Relaxed crystal structures

TaIrB2 (Pnma), relaxed in PBE:
{"group": "Pnma", "cell": {"a": 6.538, "b": 3.007, "c": 8.931}, "sites": [["Ta", "4c", 0.9008, 0.25, 0.1222], ["Ir", "4c", 0.5287, 0.75, 0.1318], ["B", "4c", 0.1874, 0.75, 0.1559], ["B", "4c", 0.2576, 0.25, 0.0664]]}

Ta3IrB4 (Pmmm), relaxed in PBE:
{"group": "Pmmm", "cell": {"a": 3.075, "b": 3.407, "c": 8.4}, "sites": [["Ir", "1a", 0, 0, 0], ["Ta", "1g", 0, 0.5, 0.5], ["Ta", "2t", 0.5, 0.5, 0.1942], ["B", "2q", 0, 0, 0.2802], ["B", "2s", 0.5, 0, 0.3914]]}

Ta2IrB3 (Cmcm), relaxed in PBE:
{"group": "Cmcm", "cell": {"a": 3.448, "b": 24.577, "c": 3.089}, "sites": [["Ta", "4c", 0, 0.4459, 0.25], ["Ta", "4c", 0, 0.6608, 0.25], ["Ir", "4c", 0, 0.7813, 0.25], ["B", "4c", 0, 0.0178, 0.25], ["B", "4c", 0, 0.0903, 0.25], ["B", "4c", 0, 0.8725, 0.25]]}

Ta2IrB6 (P-6m2), relaxed in PBE:
{"group": "P-6m2", "cell": {"a": 3.033, "c": 10.931}, "sites": [["Ta", "2g", 0, 0, 0.154], ["Ir", "1d", "1/3", "2/3", 0.5], ["B", "1c", "1/3", "2/3", 0], ["B", "1e", "2/3", "1/3", 0], ["B", "2h", "1/3", "2/3", 0.3011], ["B", "2g", 0, 0, 0.3606]]}

Ta4Ir2B11 (P-3m1), no spin, relaxed in PBE:
{"group": "P-3m1", "cell": {"a": 3.092, "c": 19.883}, "sites": [["B", "2d", "1/3", "2/3", 0.001], ["Ta", "2c", 0, 0, 0.083], ["B", "2d", "1/3", "2/3", 0.1666], ["B", "2d", "1/3", "2/3", 0.8314], ["Ta", "2c", 0, 0, 0.2493], ["B", "2d", "1/3", "2/3", 0.3285], ["B", "2c", 0, 0, 0.3642], ["Ir", "2d", "1/3", "2/3", 0.4365], ["B", "1b", 0, 0, 0.5]]}

Hf2Ir6B7 (P-3), relaxed in PBE:
{"group": "P-3", "cell": {"a": 7.53, "c": 3.525}, "sites": [["Hf", "2d", "1/3", "2/3", 0.2459], ["Ir", "6g", 0.3272, 0.2536, 0.2364], ["B", "6g", 0.4461, 0.0479, 0.2691], ["B", "1a", 0, 0, 0]]}

Ta3IrB6 (Amm2), relaxed in PBE:
{"group": "Amm2", "cell": {"a": 3.108, "b": 3.317, "c": 19.182}, "sites": [["Ta", "2b", 0.5, 0, 0.2888], ["Ta", "2a", 0, 0, 0.4238], ["Ta", "2b", 0.5, 0, 0.5638], ["Ir", "2a", 0, 0, 0.6882], ["B", "2a", 0, 0, 0.827], ["B", "2b", 0.5, 0, 0.8763], ["B", "2b", 0.5, 0, 0.9719], ["B", "2a", 0, 0, 0.0187], ["B", "2a", 0, 0, 0.1136], ["B", "2b", 0.5, 0, 0.1644]]}

Ta3IrB6 (P21/m), no spin, relaxed in PBE:
{"group": "P2_1/m", "cell": {"a": 6.526, "b": 3.14, "c": 9.795, "beta": 98.87}, "sites": [["Ta", "2e", 0.2823, 0.75, 0.1352], ["Ta", "2e", 0.7852, 0.75, 0.141], ["Ta", "2e", 0.8387, 0.25, 0.4077], ["Ir", "2e", 0.3399, 0.25, 0.3882], ["B", "2e", 0.0117, 0.25, 0.0472], ["B", "2e", 0.5104, 0.25, 0.0464], ["B", "2e", 0.0529, 0.25, 0.2356], ["B", "2e", 0.5533, 0.25, 0.2331], ["B", "2e", 0.0743, 0.75, 0.3372], ["B", "2e", 0.5772, 0.75, 0.3333]]}

Ta3Ir2B6 (Amm2), no spin, relaxed in PBE:
{"group": "Amm2", "cell": {"a": 3.387, "b": 3.111, "c": 21.653}, "sites": [["Ta", "2b", 0.5, 0, 0.3134], ["Ta", "2b", 0.5, 0, 0.9332], ["Ta", "2b", 0.5, 0, 0.5573], ["Ir", "2b", 0.5, 0, 0.1654], ["Ir", "2a", 0, 0, 0.7462], ["B", "2a", 0, 0, 0.8519], ["B", "2a", 0, 0, 0.3933], ["B", "2a", 0, 0, 0.4768], ["B", "2a", 0, 0, 0.0179], ["B", "2a", 0, 0, 0.1011], ["B", "2a", 0, 0, 0.6462]]}

Ta3IrB6 (Pmm2), relaxed in PBE:
{"group": "Pmm2", "cell": {"a": 3.357, "b": 3.102, "c": 18.927}, "sites": [["Ir", "1a", 0, 0, 0], ["Ir", "1d", 0.5, 0.5, 0.9065], ["Ta", "1d", 0.5, 0.5, 0.0782], ["Ta", "1c", 0.5, 0, 0.2168], ["Ta", "1d", 0.5, 0.5, 0.3586], ["Ta", "1c", 0.5, 0, 0.5003], ["Ta", "1d", 0.5, 0.5, 0.6402], ["Ta", "1c", 0.5, 0, 0.7824], ["B", "1a", 0, 0, 0.122], ["B", "1b", 0, 0.5, 0.1694], ["B", "1b", 0, 0.5, 0.2646], ["B", "1a", 0, 0, 0.3113], ["B", "1a", 0, 0, 0.4059], ["B", "1b", 0, 0.5, 0.4529], ["B", "1b", 0, 0.5, 0.5475], ["B", "1a", 0, 0, 0.5947], ["B", "1a", 0, 0, 0.6899], ["B", "1b", 0, 0.5, 0.7374], ["B", "1b", 0, 0.5, 0.8326], ["B", "1a", 0, 0, 0.8852]]}

Ta5Ir2B12 (Immm), no spin, relaxed in PBE:
{"group": "Immm", "cell": {"a": 3.326, "b": 3.134, "c": 34.434}, "sites": [["Ta", "2a", 0, 0, 0], ["Ta", "4j", 0.5, 0, 0.4227], ["Ta", "4i", 0, 0, 0.155], ["Ir", "4j", 0.5, 0, 0.2753], ["B", "4i", 0, 0, 0.4741], ["B", "4j", 0.5, 0, 0.0521], ["B", "4j", 0.5, 0, 0.1042], ["B", "4i", 0, 0, 0.3696], ["B", "4i", 0, 0, 0.3173], ["B", "4j", 0.5, 0, 0.2111]]}

Ta3IrB6 (Pmmn), relaxed in PBE:
{"group": "Pmmn", "origin": 2, "cell": {"a": 3.316, "b": 3.151, "c": 18.861}, "sites": [["Ta", "2a", 0.25, 0.25, 0.0487], ["Ta", "2b", 0.25, 0.75, 0.1855], ["Ta", "2a", 0.25, 0.25, 0.327], ["Ir", "2b", 0.25, 0.75, 0.4537], ["B", "2a", 0.25, 0.25, 0.9139], ["B", "2b", 0.25, 0.75, 0.8616], ["B", "2b", 0.25, 0.75, 0.7661], ["B", "2a", 0.25, 0.25, 0.7184], ["B", "2a", 0.25, 0.25, 0.6229], ["B", "2b", 0.25, 0.75, 0.571]]}
